Relaxed structures: Fm-3m Al(110) on Fd-3m La2Zr2O7(110)

8 cells of Al(110) on 1 of La2Zr2O7(110), with [001] along [1-10]; the film is strained by −4.2% and −4.2% in the plane and +4.7% along its normal. The learned potential PET-MAD placed the film on the substrate, for up to three pairs of terminations. DFT then relaxed up to 6 Å on each side of the interface, with the rest of the substrate held and the rest of the film rigid, and the same atoms of each slab alone.

The slab of Fd-3m La2Zr2O7(110) alone (20 La, 70 O and 20 Zr atoms), relaxed in r2SCAN+rVV10:
110
Lattice="7.6252 0 0 0 10.7837 0 0 0 33.6" pbc="T T F"
O 1.7 8.136 7.102
O 5.925 8.134 7.107
La 3.809 9.623 7.33
Zr 0 9.255 7.427
O 1.493 0.008 7.654
O 6.132 0.007 7.654
O 3.814 0.68 8.975
La 1.927 6.744 9.107
La 5.697 6.744 9.102
O 3.81 8.34 9.141
O 0 2.134 9.196
O 3.813 5.228 9.185
Zr 1.81 1.202 9.271
Zr 5.815 1.199 9.27
O 0 5.549 9.254
O 0.003 8.571 9.261
O 2.254 2.711 10.647
O 5.368 2.712 10.643
O 1.597 10.747 10.793
O 6.027 10.748 10.795
La 7.624 4.053 10.948
Zr 3.811 4.118 10.954
La 3.812 9.314 11.183
Zr 0 9.361 11.174
O 1.597 8.108 11.435
O 6.028 8.105 11.431
O 2.242 5.39 11.457
O 5.381 5.387 11.462
O 3.813 0 12.993
La 1.906 1.348 12.993
La 5.719 1.348 12.993
O 0 2.696 12.993
O 3.813 3.158 12.993
O 0 5.854 12.993
Zr 1.906 6.74 12.993
Zr 5.719 6.74 12.993
O 3.813 7.626 12.993
O 0 10.322 12.993
O 2.233 5.392 14.572
O 5.392 5.392 14.572
O 1.579 8.088 14.572
O 6.046 8.088 14.572
La 0 4.044 14.899
Zr 3.813 4.044 14.899
Zr 0 9.436 14.899
La 3.813 9.436 14.899
O 1.579 0 15.226
O 6.046 0 15.226
O 2.233 2.696 15.226
O 5.392 2.696 15.226
O 3.813 0.462 16.805
Zr 1.906 1.348 16.805
Zr 5.719 1.348 16.805
O 0 2.234 16.805
O 3.813 4.93 16.805
O 0 5.392 16.805
La 1.906 6.74 16.805
La 5.719 6.74 16.805
O 3.813 8.088 16.805
O 0 8.55 16.805
O 1.579 0 18.385
O 6.046 0 18.385
O 2.233 2.696 18.385
O 5.392 2.696 18.385
La 0 4.044 18.712
Zr 3.813 4.044 18.712
Zr 0 9.436 18.712
La 3.813 9.436 18.712
O 2.233 5.392 19.038
O 5.392 5.392 19.038
O 1.579 8.088 19.038
O 6.046 8.088 19.038
O 3.813 0 20.618
La 1.906 1.348 20.618
La 5.719 1.348 20.618
O 0 2.696 20.618
O 3.813 3.158 20.618
O 0 5.854 20.618
Zr 1.906 6.74 20.618
Zr 5.719 6.74 20.618
O 3.813 7.626 20.618
O 0 10.322 20.618
O 2.237 5.391 22.17
O 5.388 5.391 22.169
O 1.591 8.101 22.181
O 6.034 8.101 22.181
La 3.813 9.328 22.438
Zr 0 9.361 22.441
La -0.001 4.051 22.661
Zr 3.813 4.112 22.659
O 1.606 10.742 22.823
O 6.018 10.742 22.823
O 2.252 2.711 22.964
O 5.373 2.71 22.965
Zr 1.812 1.205 24.346
Zr 5.812 1.203 24.346
O -0.001 2.134 24.416
O 3.812 5.197 24.437
O 0 5.524 24.392
O 0 8.564 24.357
La 1.929 6.727 24.495
La 5.697 6.728 24.498
O 3.812 8.291 24.459
O 3.812 0.669 24.64
O 1.493 0.01 25.96
O 6.134 0.009 25.959
Zr 7.624 9.247 26.187
La 3.806 9.589 26.28
O 5.914 8.148 26.498
O 1.714 8.151 26.498

The strained slab of Fm-3m Al(110) alone (72 Al atoms), relaxed in r2SCAN+rVV10:
72
Lattice="7.6252 0 0 0 10.7837 0 0 0 25.6" pbc="T T F"
Al 1.907 0.156 7.02
Al 5.724 0.156 7.02
Al 1.907 2.852 7.02
Al 5.723 2.852 7.02
Al 1.907 5.548 7.02
Al 5.724 5.548 7.02
Al 1.907 8.243 7.02
Al 5.724 8.243 7.02
Al 0.003 1.504 8.419
Al 3.816 1.504 8.415
Al 0.003 4.2 8.419
Al 3.816 4.2 8.415
Al 0.003 6.896 8.419
Al 3.816 6.896 8.415
Al 0.003 9.591 8.419
Al 3.816 9.591 8.415
Al 1.91 0.156 9.897
Al 5.721 0.156 9.897
Al 1.91 2.852 9.897
Al 5.721 2.852 9.897
Al 1.91 5.548 9.897
Al 5.721 5.548 9.897
Al 1.91 8.244 9.897
Al 5.721 8.244 9.897
Al 0.003 1.506 11.338
Al 3.815 1.506 11.338
Al 0.003 4.201 11.338
Al 3.815 4.201 11.338
Al 0.003 6.897 11.338
Al 3.815 6.897 11.338
Al 0.003 9.593 11.338
Al 3.815 9.593 11.338
Al 1.909 0.159 12.799
Al 5.722 0.159 12.799
Al 1.909 2.855 12.799
Al 5.722 2.855 12.799
Al 1.909 5.551 12.799
Al 5.722 5.551 12.799
Al 1.909 8.247 12.799
Al 5.722 8.247 12.799
Al 0.001 1.504 14.279
Al 3.814 1.504 14.279
Al 0.001 4.2 14.279
Al 3.814 4.2 14.279
Al 0.001 6.896 14.279
Al 3.814 6.896 14.279
Al 0.001 9.591 14.279
Al 3.814 9.591 14.279
Al 1.91 0.151 15.742
Al 5.723 0.151 15.742
Al 1.91 2.848 15.742
Al 5.723 2.848 15.742
Al 1.91 5.543 15.742
Al 5.723 5.543 15.742
Al 1.91 8.239 15.742
Al 5.723 8.239 15.742
Al 0.004 1.495 17.241
Al 3.817 1.495 17.241
Al 0.004 4.191 17.241
Al 3.817 4.191 17.241
Al 0.004 6.887 17.241
Al 3.817 6.887 17.241
Al 0.004 9.583 17.241
Al 3.817 9.583 17.241
Al 1.911 0.145 18.686
Al 5.724 0.145 18.686
Al 1.911 2.841 18.686
Al 5.724 2.841 18.686
Al 1.911 5.537 18.686
Al 5.724 5.537 18.686
Al 1.911 8.233 18.686
Al 5.724 8.233 18.686
